Relaxed structures from a DFT study of cyclo[C(CH2CH2)CHCHCHCH] adsorbed on Ru(10-11)

They can include metastable forms and reference structures, such as a clean host or a free molecule. Learned potentials proposed many of the starting structures, and made any amorphous part.

A slab (C7H8Ru56), relaxed in rev-vdW-DF2 with the first 28 atoms held:
71
Lattice="9.7555 0 0 -4.8777 9.4871 0 0 0 22.5" pbc="T T F"
Ru 3.493 0 6
Ru 8.371 1.355 6
Ru 3.493 2.711 6
Ru -1.385 4.066 6
Ru 3.493 5.421 6
Ru -1.385 6.777 6
Ru 3.493 8.132 6
Ru 0.866 0 6.343
Ru 5.743 1.355 6.343
Ru 0.866 2.711 6.343
Ru 5.744 4.066 6.343
Ru 0.866 5.421 6.343
Ru 5.744 6.777 6.343
Ru 0.866 8.132 6.343
Ru 7.241 0 8.058
Ru 2.363 1.355 8.058
Ru 7.241 2.711 8.058
Ru 2.363 4.066 8.058
Ru -2.515 5.421 8.058
Ru 2.363 6.777 8.058
Ru -2.515 8.132 8.058
Ru 4.614 0 8.401
Ru -0.264 1.355 8.401
Ru 4.614 2.711 8.401
Ru -0.264 4.066 8.401
Ru 4.614 5.421 8.401
Ru -0.264 6.777 8.401
Ru 4.614 8.132 8.401
Ru 1.219 0.006 10.146
Ru 6.095 1.361 10.146
Ru 6.102 4.071 10.119
Ru 6.096 6.781 10.104
Ru 1.224 2.725 10.157
Ru 1.224 5.425 10.181
Ru 1.228 8.14 10.17
Ru 8.357 0.02 10.468
Ru 3.471 1.369 10.486
Ru -1.399 2.733 10.495
Ru 3.475 4.072 10.478
Ru -1.403 5.426 10.495
Ru 3.467 6.791 10.478
Ru -1.394 8.119 10.495
Ru 5.023 0.026 12.144
Ru 0.142 1.342 12.137
Ru 5.024 2.716 12.137
Ru 5.023 5.423 12.106
Ru 5.041 8.138 12.121
Ru 0.151 4.085 12.211
Ru 0.107 6.772 12.168
Ru 2.358 0.021 12.419
Ru 7.229 1.34 12.415
Ru 2.381 2.685 12.425
Ru 7.191 4.035 12.492
Ru 2.455 5.456 12.47
Ru -2.573 6.799 12.51
Ru 2.396 8.152 12.488
C -1.159 4.225 14.282
C 0.192 4.796 14.264
C 0.074 6.275 14.293
C -1.355 6.59 14.347
C 2.457 7.003 14.306
C -2.131 5.339 14.361
H 2.836 5.915 14.366
H -1.341 3.272 14.781
H 0.989 4.301 14.828
H 3.281 7.522 14.828
H -1.692 7.485 14.88
H 6.715 5.251 14.956
C 1.113 7.086 15.027
H 0.788 8.137 15.093
H 1.202 6.709 16.071

A slab (C7H8Ru56), relaxed in rev-vdW-DF2 with the first 28 atoms held:
71
Lattice="9.7555 0 0 -4.8777 9.4871 0 0 0 22.5" pbc="T T F"
Ru 3.493 0 6
Ru 8.371 1.355 6
Ru 3.493 2.711 6
Ru -1.385 4.066 6
Ru 3.493 5.421 6
Ru -1.385 6.777 6
Ru 3.493 8.132 6
Ru 0.866 0 6.343
Ru 5.743 1.355 6.343
Ru 0.866 2.711 6.343
Ru 5.744 4.066 6.343
Ru 0.866 5.421 6.343
Ru 5.744 6.777 6.343
Ru 0.866 8.132 6.343
Ru 7.241 0 8.058
Ru 2.363 1.355 8.058
Ru 7.241 2.711 8.058
Ru 2.363 4.066 8.058
Ru -2.515 5.421 8.058
Ru 2.363 6.777 8.058
Ru -2.515 8.132 8.058
Ru 4.614 0 8.401
Ru -0.264 1.355 8.401
Ru 4.614 2.711 8.401
Ru -0.264 4.066 8.401
Ru 4.614 5.421 8.401
Ru -0.264 6.777 8.401
Ru 4.614 8.132 8.401
Ru 6.107 1.348 10.118
Ru 6.097 4.074 10.128
Ru 1.195 8.141 10.091
Ru 1.224 0.002 10.167
Ru 1.22 2.718 10.163
Ru 1.222 5.432 10.153
Ru 6.092 6.788 10.155
Ru 3.47 1.366 10.48
Ru 8.346 2.716 10.483
Ru 3.475 4.069 10.481
Ru -1.412 5.414 10.494
Ru 3.467 6.795 10.509
Ru -1.405 8.139 10.483
Ru 3.478 9.486 10.508
Ru 5.065 0.002 12.125
Ru 5.011 2.713 12.13
Ru 5.038 5.41 12.138
Ru 0.181 6.809 12.137
Ru 0.163 1.363 12.157
Ru 0.142 4.066 12.193
Ru 5.011 8.123 12.209
Ru 2.413 2.726 12.437
Ru 2.379 5.436 12.414
Ru -2.497 6.791 12.419
Ru -2.454 9.452 12.429
Ru 7.204 1.363 12.485
Ru 7.196 4.09 12.491
Ru 2.372 8.127 12.532
H 4.87 8.16 14.099
C 0.341 1.895 14.235
C 0.324 3.376 14.247
C -1.085 3.807 14.232
C 3.711 8.306 14.182
C 8.702 1.405 14.252
C 7.811 2.593 14.3
H 1.096 1.346 14.81
H 1.056 3.938 14.836
H -1.363 4.716 14.772
H 3.455 7.424 14.795
C 8.369 0.114 14.98
H 6.953 2.589 14.979
H 7.314 0.145 15.299
H 8.974 0.078 15.912

A slab (C7H8Ru56), relaxed in rev-vdW-DF2 with the first 28 atoms held:
71
Lattice="9.7555 0 0 -4.8777 9.4871 0 0 0 22.5" pbc="T T F"
Ru 3.493 0 6
Ru 8.371 1.355 6
Ru 3.493 2.711 6
Ru -1.385 4.066 6
Ru 3.493 5.421 6
Ru -1.385 6.777 6
Ru 3.493 8.132 6
Ru 0.866 0 6.343
Ru 5.743 1.355 6.343
Ru 0.866 2.711 6.343
Ru 5.744 4.066 6.343
Ru 0.866 5.421 6.343
Ru 5.744 6.777 6.343
Ru 0.866 8.132 6.343
Ru 7.241 0 8.058
Ru 2.363 1.355 8.058
Ru 7.241 2.711 8.058
Ru 2.363 4.066 8.058
Ru -2.515 5.421 8.058
Ru 2.363 6.777 8.058
Ru -2.515 8.132 8.058
Ru 4.614 0 8.401
Ru -0.264 1.355 8.401
Ru 4.614 2.711 8.401
Ru -0.264 4.066 8.401
Ru 4.614 5.421 8.401
Ru -0.264 6.777 8.401
Ru 4.614 8.132 8.401
Ru 1.215 0.009 10.149
Ru 1.225 2.726 10.134
Ru 1.228 5.427 10.129
Ru 1.216 8.138 10.139
Ru 6.103 1.365 10.155
Ru 6.111 4.072 10.178
Ru 6.1 6.78 10.165
Ru 8.353 0.014 10.492
Ru 3.466 1.367 10.494
Ru 8.358 2.711 10.477
Ru 3.479 4.074 10.47
Ru -1.411 5.425 10.486
Ru 3.488 6.778 10.493
Ru -1.413 8.138 10.486
Ru 0.13 1.38 12.148
Ru 0.111 4.073 12.14
Ru 0.141 6.777 12.141
Ru 4.985 8.173 12.142
Ru 0.131 9.464 12.132
Ru 5.02 2.688 12.179
Ru 5.026 5.457 12.176
Ru 2.342 0.017 12.419
Ru 7.257 1.301 12.432
Ru 2.329 8.144 12.416
Ru 2.313 2.708 12.455
Ru 7.282 4.07 12.518
Ru 2.316 5.443 12.451
Ru -2.46 6.852 12.482
C 3.937 3.326 14.074
C 3.905 4.815 14.078
C 5.328 2.921 14.306
C 5.263 5.303 14.315
C 6.172 4.132 14.406
H 3.118 2.745 14.557
H 3.051 5.358 14.553
C -2.813 7.168 14.553
H 4.786 7.344 14.729
H 5.586 1.992 14.82
H -2.683 8.211 14.892
H -1.974 6.583 14.975
C 5.585 6.617 14.98
H 7.008 4.153 15.122
H 5.548 6.481 16.084

A slab (C7H8Ru56), relaxed in rev-vdW-DF2 with the first 28 atoms held:
71
Lattice="9.7555 0 0 -4.8777 9.4871 0 0 0 22.5" pbc="T T F"
Ru 3.493 0 6
Ru 8.371 1.355 6
Ru 3.493 2.711 6
Ru -1.385 4.066 6
Ru 3.493 5.421 6
Ru -1.385 6.777 6
Ru 3.493 8.132 6
Ru 0.866 0 6.343
Ru 5.743 1.355 6.343
Ru 0.866 2.711 6.343
Ru 5.744 4.066 6.343
Ru 0.866 5.421 6.343
Ru 5.744 6.777 6.343
Ru 0.866 8.132 6.343
Ru 7.241 0 8.058
Ru 2.363 1.355 8.058
Ru 7.241 2.711 8.058
Ru 2.363 4.066 8.058
Ru -2.515 5.421 8.058
Ru 2.363 6.777 8.058
Ru -2.515 8.132 8.058
Ru 4.614 0 8.401
Ru -0.264 1.355 8.401
Ru 4.614 2.711 8.401
Ru -0.264 4.066 8.401
Ru 4.614 5.421 8.401
Ru -0.264 6.777 8.401
Ru 4.614 8.132 8.401
Ru 6.101 1.355 10.136
Ru 6.091 4.063 10.147
Ru 1.217 5.433 10.139
Ru 1.223 8.14 10.134
Ru 1.234 0.008 10.173
Ru 1.218 2.717 10.153
Ru 6.111 6.79 10.164
Ru 8.356 0.002 10.469
Ru 3.471 1.366 10.484
Ru 8.346 2.715 10.498
Ru 3.478 4.071 10.494
Ru -1.409 5.43 10.489
Ru 3.493 6.785 10.494
Ru -1.401 8.146 10.474
Ru 5.002 2.686 12.144
Ru 0.128 4.099 12.135
Ru 0.126 6.797 12.145
Ru 0.119 9.485 12.139
Ru 0.135 1.395 12.171
Ru 4.998 5.416 12.171
Ru 5.03 8.135 12.181
Ru 2.367 2.779 12.423
Ru 7.246 4.024 12.414
Ru 2.319 5.425 12.409
Ru 2.411 0.021 12.514
Ru 7.192 1.358 12.455
Ru -2.495 6.696 12.469
Ru 2.32 8.112 12.453
H 5.049 5.353 14.027
C 8.811 0.736 14.072
C 6.105 5.875 14.114
C 3.992 8.733 14.094
C 0.416 1.233 14.296
C 5.385 8.338 14.327
C 1.333 0.081 14.409
H 7.956 1.27 14.552
H 3.173 8.147 14.57
H 6.663 5.082 14.657
H 0.613 2.179 14.805
C 5.849 7.082 15.039
H 2.166 0.115 15.126
H -2.967 7.314 15.566
H 5.109 6.81 15.819

A slab (C7H8Ru56), relaxed in rev-vdW-DF2 with the first 28 atoms held:
71
Lattice="9.7555 0 0 -4.8777 9.4871 0 0 0 22.5" pbc="T T F"
Ru 3.493 0 6
Ru 8.371 1.355 6
Ru 3.493 2.711 6
Ru -1.385 4.066 6
Ru 3.493 5.421 6
Ru -1.385 6.777 6
Ru 3.493 8.132 6
Ru 0.866 0 6.343
Ru 5.743 1.355 6.343
Ru 0.866 2.711 6.343
Ru 5.744 4.066 6.343
Ru 0.866 5.421 6.343
Ru 5.744 6.777 6.343
Ru 0.866 8.132 6.343
Ru 7.241 0 8.058
Ru 2.363 1.355 8.058
Ru 7.241 2.711 8.058
Ru 2.363 4.066 8.058
Ru -2.515 5.421 8.058
Ru 2.363 6.777 8.058
Ru -2.515 8.132 8.058
Ru 4.614 0 8.401
Ru -0.264 1.355 8.401
Ru 4.614 2.711 8.401
Ru -0.264 4.066 8.401
Ru 4.614 5.421 8.401
Ru -0.264 6.777 8.401
Ru 4.614 8.132 8.401
Ru 1.211 0.004 10.144
Ru 1.21 2.724 10.103
Ru 1.231 5.428 10.132
Ru 1.217 8.136 10.142
Ru 6.101 1.362 10.155
Ru 6.103 4.064 10.17
Ru 6.105 6.778 10.183
Ru 8.35 0.011 10.485
Ru 3.467 1.38 10.495
Ru 8.351 2.712 10.483
Ru 3.473 4.072 10.491
Ru -1.408 5.429 10.481
Ru 3.487 6.769 10.495
Ru -1.407 8.152 10.467
Ru 0.145 1.372 12.138
Ru 0.134 4.078 12.12
Ru 0.147 6.779 12.13
Ru 5.007 8.168 12.146
Ru 0.135 9.46 12.134
Ru 4.992 2.705 12.167
Ru 5.041 5.403 12.193
Ru 2.344 0.009 12.411
Ru 7.257 1.32 12.428
Ru 2.342 8.152 12.416
Ru 2.305 2.71 12.503
Ru 7.315 4.045 12.454
Ru 2.328 5.473 12.5
Ru -2.476 6.806 12.497
C 3.522 2.957 14.322
C 4.974 3.156 14.272
C 2.87 4.283 14.346
C 5.239 4.611 14.256
C 3.946 5.298 14.272
H 7.371 4.492 14.603
C -2.952 6.596 14.556
H 3.834 6.278 14.738
H 5.641 2.492 14.833
H 3.111 2.109 14.88
C 6.497 5.151 14.897
H 5.984 7.264 14.869
H 1.989 4.444 14.972
H -2.025 6.944 15.043
H 6.442 4.982 15.998
